Relaxed structures from a DFT study of Sc on Al's site at the prismatic stacking fault on (11-20) in AlN (P63mc)

They can include metastable forms and reference structures, such as a clean host or a free molecule. Learned potentials proposed many of the starting structures, and made any amorphous part.

A guest at one site (Al119N120Sc), relaxed in r2SCAN:
240
Lattice="9.9579 0 0 0 10.7633 0 -2.4895 0 23.4933" pbc="T T T"
Sc 0.074 0.898 0.718
N 3.033 0.898 0.718
Al 4.972 0.897 0.718
N 7.957 0.898 0.718
N 0.594 4.474 0.718
Al 2.498 4.486 0.718
N 5.582 4.486 0.718
Al 7.481 4.484 0.718
Al 0.012 6.272 0.718
N 3.086 6.282 0.718
Al 4.987 6.279 0.718
N 8.07 6.278 0.718
N 0.647 9.704 0.718
Al 2.524 9.823 0.718
N 5.546 9.856 0.718
Al 7.447 9.855 0.718
Al 2.524 1.815 2.312
N 5.546 1.797 2.282
Al 7.447 1.8 2.284
Al 0.01 3.619 2.307
N 3.097 3.608 2.278
Al 4.988 3.6 2.277
N 8.063 3.59 2.279
N 0.598 7.143 2.29
Al 2.498 7.168 2.28
N 5.579 7.169 2.275
Al 7.477 7.17 2.275
Al 0.009 8.928 2.288
N 3.096 8.959 2.29
Al 4.988 8.961 2.283
N 8.063 8.967 2.273
N 0.648 1.872 2.416
N 3.097 0.891 3.848
Al 4.988 0.892 3.841
N 8.063 0.901 3.832
Al 2.498 4.492 3.837
N 5.58 4.485 3.834
Al 7.477 4.487 3.835
Al 0.005 6.28 3.849
N 3.092 6.282 3.836
Al 4.99 6.278 3.833
N 8.064 6.282 3.834
N 0.594 9.866 3.829
Al 2.498 9.866 3.833
N 5.582 9.864 3.831
Al 7.48 9.867 3.83
Al 0.009 0.906 3.875
N 0.599 4.503 3.857
N 0.599 1.792 5.424
Al 2.498 1.796 5.396
N 5.58 1.792 5.39
Al 7.477 1.798 5.39
Al 0.011 3.586 5.397
N 3.088 3.59 5.388
Al 4.988 3.585 5.385
N 8.068 3.591 5.388
N 0.599 7.18 5.394
Al 2.5 7.18 5.387
N 5.578 7.175 5.387
Al 7.476 7.181 5.386
Al 0.009 8.971 5.39
N 3.088 8.974 5.389
Al 4.988 8.968 5.385
N 8.068 8.974 5.386
N 3.091 0.905 6.946
Al 4.987 0.888 6.939
N 8.065 0.904 6.943
N 0.599 4.481 6.946
Al 2.497 4.496 6.938
N 5.578 4.478 6.938
Al 7.476 4.496 6.936
Al 0.008 6.271 6.94
N 3.088 6.287 6.939
Al 4.986 6.27 6.935
N 8.067 6.288 6.938
N 0.599 9.86 6.944
Al 2.498 9.878 6.938
N 5.577 9.859 6.938
Al 7.475 9.877 6.936
Al 0.005 0.886 6.956
N 0.607 1.788 8.5
Al 2.499 1.817 8.498
N 5.586 1.787 8.489
Al 7.476 1.817 8.496
Al 0.009 3.567 8.498
N 3.096 3.597 8.488
Al 4.988 3.567 8.493
N 8.075 3.597 8.488
N 0.607 7.168 8.49
Al 2.499 7.198 8.494
N 5.586 7.168 8.486
Al 7.477 7.198 8.493
Al 0.009 8.947 8.496
Al 4.988 8.948 8.493
N 3.096 8.978 8.488
N 8.075 8.978 8.487
Al 0.015 0.894 10.018
Al 4.995 0.894 10.012
N 3.1 0.96 10.015
N 8.078 0.96 10.013
N 0.61 4.424 10.015
N 5.589 4.423 10.012
Al 2.506 4.489 10.012
Al 7.484 4.49 10.011
Al 0.016 6.277 10.013
N 3.099 6.342 10.013
Al 4.995 6.276 10.011
N 8.078 6.343 10.012
N 0.609 9.803 10.015
N 5.589 9.803 10.012
Al 2.505 9.87 10.013
Al 7.484 9.869 10.011
Al 2.506 0.893 11.816
Al 7.483 0.893 11.814
N 0.61 0.958 11.817
N 5.588 0.959 11.814
N 3.099 4.423 11.814
N 8.078 4.423 11.813
Al 0.016 4.489 11.816
Al 4.995 4.489 11.814
N 0.61 6.343 11.815
Al 2.506 6.276 11.815
N 5.589 6.343 11.814
Al 7.484 6.276 11.814
N 3.099 9.803 11.815
N 8.078 9.803 11.813
Al 0.016 9.868 11.816
Al 4.995 9.869 11.815
Al 0.009 1.816 13.333
N 3.096 1.786 13.339
Al 4.988 1.816 13.332
N 8.075 1.786 13.335
N 0.607 3.597 13.339
Al 2.499 3.566 13.333
N 5.586 3.597 13.338
Al 7.477 3.567 13.331
Al 0.009 7.198 13.334
N 3.096 7.167 13.34
Al 4.988 7.198 13.333
N 8.075 7.168 13.338
Al 2.499 8.947 13.334
Al 7.477 8.947 13.332
N 0.607 8.977 13.34
N 5.586 8.978 13.339
N 0.599 0.904 14.885
Al 2.497 0.887 14.889
N 5.577 0.905 14.885
Al 7.475 0.887 14.883
Al 0.007 4.495 14.889
N 3.088 4.478 14.887
Al 4.986 4.495 14.889
N 8.067 4.479 14.884
N 0.599 6.286 14.887
Al 2.497 6.269 14.891
N 5.578 6.286 14.887
Al 7.476 6.269 14.888
Al 0.008 9.877 14.89
N 3.088 9.859 14.888
Al 4.986 9.877 14.89
N 8.067 9.859 14.885
Al 0.01 1.797 16.435
N 3.088 1.793 16.436
Al 4.987 1.798 16.436
N 8.068 1.794 16.425
N 0.599 3.591 16.437
Al 2.499 3.586 16.439
N 5.578 3.591 16.437
Al 7.478 3.586 16.434
Al 0.009 7.178 16.439
N 3.088 7.174 16.439
Al 4.988 7.178 16.439
N 8.068 7.174 16.435
N 0.599 8.972 16.437
Al 2.499 8.967 16.44
N 5.578 8.972 16.438
Al 7.478 8.966 16.436
N 0.601 0.897 17.985
Al 2.499 0.896 17.989
N 5.576 0.897 17.987
Al 7.475 0.895 17.971
N -1.89 4.488 17.984
Al 0.009 4.487 17.99
N 3.088 4.485 17.992
Al 4.988 4.487 17.991
N 0.599 6.28 17.991
Al 2.498 6.278 17.992
N 5.578 6.281 17.992
Al 7.478 6.28 17.987
N -1.891 9.867 17.987
Al 0.01 9.868 17.989
N 3.088 9.866 17.992
Al 4.987 9.868 17.991
N -1.891 1.795 19.507
Al 0.008 1.793 19.534
N 3.09 1.795 19.541
Al 4.988 1.796 19.539
N 0.598 3.587 19.543
Al 2.498 3.587 19.544
N 5.579 3.588 19.542
Al 7.479 3.588 19.533
N -1.89 7.183 19.537
Al 0.01 7.178 19.543
N 3.088 7.177 19.544
Al 4.987 7.178 19.544
N 0.598 8.971 19.542
Al 2.498 8.97 19.545
N 5.578 8.972 19.544
Al 7.478 8.973 19.54
N 0.607 0.891 21.082
Al 2.499 0.893 21.089
N 5.573 0.9 21.097
Al 7.477 0.906 21.054
N -1.891 4.504 21.073
Al 0.008 4.491 21.093
N 3.09 4.486 21.096
Al 4.987 4.487 21.094
N 0.603 6.28 21.094
Al 2.5 6.279 21.097
N 5.574 6.281 21.096
Al 7.474 6.28 21.081
N -1.896 9.867 21.101
Al 0.008 9.865 21.097
N 3.093 9.865 21.099
Al 4.991 9.866 21.1
N -1.842 1.872 22.514
Al 0.034 1.815 22.618
N 3.057 1.797 22.648
Al 4.957 1.799 22.645
Al 7.478 3.619 22.623
N -1.891 7.143 22.64
Al 0.008 7.168 22.649
Al 7.477 8.928 22.642
N 0.607 8.959 22.64
Al 2.499 8.961 22.647
N 0.607 3.608 22.652
Al 2.499 3.6 22.653
N 5.574 3.589 22.651
N 3.09 7.169 22.655
Al 4.988 7.17 22.655
N 5.574 8.966 22.657

A guest at one site (Al119N120Sc), relaxed in r2SCAN:
240
Lattice="9.9579 0 0 0 10.7633 0 -2.4895 0 23.4933" pbc="T T T"
Al 0.009 0.889 0.73
N 3.084 0.894 0.72
Al 4.988 0.855 0.735
N 8.076 0.886 0.736
N 0.567 4.488 0.728
Al 2.468 4.49 0.731
Al 0.01 6.291 0.724
N 3.085 6.28 0.725
N 8.076 6.299 0.724
N 5.577 9.834 0.737
N 0.601 9.86 0.721
Al 2.499 9.861 0.722
Al 7.477 9.858 0.727
Al 7.503 4.506 0.759
Al 4.989 6.31 0.754
N 5.627 4.563 0.863
N 0.603 1.792 2.278
Al 2.502 1.794 2.276
N 5.573 1.794 2.276
Al 7.477 1.793 2.28
Al 0.01 3.584 2.288
N 3.084 3.591 2.279
Al 4.988 3.597 2.322
N 8.076 3.582 2.295
N 0.601 7.177 2.281
Al 2.498 7.178 2.282
N 5.578 7.195 2.304
Al 7.477 7.182 2.284
Al 0.011 8.97 2.279
N 3.085 8.972 2.281
Al 4.985 8.971 2.295
N 8.072 8.972 2.283
Al 0.009 0.897 3.832
N 3.089 0.9 3.832
Al 4.989 0.9 3.837
N 8.067 0.899 3.834
N 0.601 4.485 3.836
Al 2.499 4.487 3.837
Al 7.477 4.485 3.843
Al 0.009 6.278 3.832
N 3.09 6.28 3.834
Al 4.99 6.279 3.844
N 8.067 6.279 3.833
N 0.599 9.867 3.832
Al 2.498 9.87 3.833
N 5.579 9.873 3.84
Al 7.479 9.87 3.834
N 5.578 4.485 3.87
N 0.599 1.792 5.386
Al 2.498 1.797 5.385
N 5.578 1.793 5.391
Al 7.479 1.798 5.387
Al 0.011 3.586 5.388
N 3.087 3.59 5.391
Al 4.986 3.584 5.405
N 8.07 3.59 5.393
N 0.599 7.174 5.386
Al 2.499 7.179 5.385
N 5.579 7.177 5.394
Al 7.478 7.179 5.387
Al 0.01 8.968 5.384
N 3.089 8.973 5.386
Al 4.989 8.969 5.389
N 8.068 8.973 5.387
Al 0.008 0.887 6.935
N 3.088 0.905 6.937
Al 4.987 0.887 6.938
N 8.068 0.905 6.939
N 0.599 4.478 6.939
Al 2.496 4.496 6.937
Al 7.477 4.495 6.94
Al 0.008 6.27 6.935
N 3.089 6.287 6.938
Al 4.987 6.27 6.94
N 8.068 6.287 6.939
N 0.599 9.859 6.937
Al 2.497 9.877 6.934
N 5.578 9.86 6.941
Al 7.477 9.877 6.936
N 5.579 4.479 6.95
N 0.607 1.786 8.486
Al 2.499 1.816 8.492
N 5.586 1.786 8.488
Al 7.478 1.816 8.493
Al 0.009 3.566 8.493
N 3.096 3.596 8.487
Al 4.988 3.566 8.499
N 8.076 3.596 8.489
N 0.607 7.168 8.485
Al 2.499 7.199 8.492
N 5.587 7.169 8.489
Al 7.478 7.198 8.493
Al 0.009 8.948 8.492
Al 4.989 8.948 8.494
N 3.097 8.979 8.485
N 8.076 8.979 8.486
Al 0.016 0.894 10.01
Al 4.995 0.893 10.011
N 3.1 0.96 10.01
N 8.079 0.96 10.012
N 0.61 4.423 10.011
N 5.59 4.422 10.015
Al 2.505 4.489 10.009
Al 7.485 4.489 10.012
Al 0.016 6.277 10.01
N 3.1 6.343 10.01
Al 4.996 6.276 10.012
N 8.079 6.342 10.012
N 0.61 9.804 10.011
N 5.589 9.804 10.012
Al 2.506 9.87 10.009
Al 7.485 9.87 10.011
Al 2.506 0.893 11.812
Al 7.485 0.894 11.814
N 0.61 0.96 11.812
N 5.589 0.96 11.813
N 3.1 4.422 11.809
N 8.079 4.423 11.813
Al 0.016 4.489 11.812
Al 4.995 4.489 11.814
N 0.61 6.343 11.812
Al 2.506 6.276 11.812
N 5.589 6.342 11.813
Al 7.485 6.276 11.814
N 3.1 9.804 11.811
N 8.079 9.804 11.813
Al 0.016 9.87 11.813
Al 4.996 9.87 11.814
Al 0.009 1.816 13.331
N 3.097 1.786 13.335
Al 4.989 1.816 13.331
N 8.076 1.786 13.338
N 0.607 3.596 13.335
Al 2.498 3.566 13.325
N 5.587 3.596 13.336
Al 7.478 3.566 13.331
Al 0.01 7.198 13.331
N 3.097 7.169 13.334
Al 4.989 7.199 13.331
N 8.076 7.168 13.338
Al 2.499 8.948 13.33
Al 7.478 8.948 13.332
N 0.607 8.979 13.337
N 5.587 8.978 13.338
N 0.599 0.905 14.886
Al 2.497 0.887 14.886
N 5.578 0.905 14.885
Al 7.476 0.887 14.889
Al 0.007 4.496 14.885
N 3.089 4.479 14.873
Al 4.987 4.495 14.885
N 8.068 4.478 14.884
N 0.599 6.287 14.885
Al 2.498 6.27 14.884
N 5.579 6.287 14.885
Al 7.477 6.27 14.889
Al 0.008 9.877 14.889
N 3.089 9.86 14.883
Al 4.987 9.877 14.888
N 8.068 9.859 14.887
Al 0.009 1.797 16.438
N 3.089 1.793 16.432
Al 4.989 1.798 16.436
N 8.068 1.792 16.438
N 0.598 3.59 16.432
Al 2.497 3.584 16.418
N 5.581 3.59 16.43
Al 7.479 3.586 16.436
Al 0.01 7.179 16.438
N 3.089 7.177 16.429
Al 4.989 7.179 16.437
N 8.068 7.174 16.438
N 0.599 8.973 16.437
Al 2.5 8.969 16.434
N 5.579 8.973 16.437
Al 7.478 8.968 16.439
N 0.6 0.9 17.992
Al 2.499 0.9 17.986
N 5.578 0.899 17.99
Al 7.478 0.897 17.992
N -1.888 4.485 17.988
Al 0.009 4.487 17.986
N 3.089 4.485 17.954
Al 4.987 4.485 17.981
N 0.6 6.28 17.99
Al 2.501 6.279 17.98
N 5.578 6.279 17.991
Al 7.478 6.278 17.991
N -1.89 9.867 17.992
Al 0.008 9.87 17.99
N 3.089 9.873 17.984
Al 4.989 9.87 17.99
N -1.886 1.792 19.546
Al 0.012 1.794 19.547
N 3.084 1.794 19.548
Al 4.988 1.793 19.544
N 0.595 3.591 19.544
Al 2.499 3.597 19.501
N 5.587 3.582 19.528
Al 7.478 3.584 19.536
N -1.888 7.177 19.543
Al 0.009 7.178 19.541
N 3.089 7.195 19.52
Al 4.988 7.182 19.54
N 0.596 8.972 19.543
Al 2.495 8.971 19.528
N 5.582 8.972 19.541
Al 7.48 8.97 19.544
N 3.138 4.563 20.961
N 0.595 0.894 21.104
Al 2.499 0.855 21.089
N 5.586 0.886 21.087
Al 7.478 0.889 21.094
N -1.922 4.488 21.095
Al -0.021 4.49 21.092
Al 5.014 4.506 21.065
N 0.595 6.28 21.098
Al 2.499 6.31 21.07
N 5.587 6.299 21.099
Al 7.478 6.291 21.1
N 3.088 9.834 21.087
N -1.889 9.86 21.102
Al 0.009 9.861 21.102
Al 4.988 9.858 21.096
N 3.137 1.632 22.658
N -1.922 1.784 22.658
Al -0.021 1.782 22.658
Al 5.014 1.751 22.658
N 0.489 3.589 22.658
Sc 2.564 3.589 22.658
N 5.523 3.589 22.658
Al 7.462 3.588 22.658
N -1.886 7.176 22.658
Al 0.013 7.175 22.658
N 3.084 7.165 22.658
Al 4.988 7.177 22.658
N 0.602 8.969 22.658
Al 2.502 8.963 22.658
N 5.575 8.973 22.658
Al 7.477 8.969 22.658
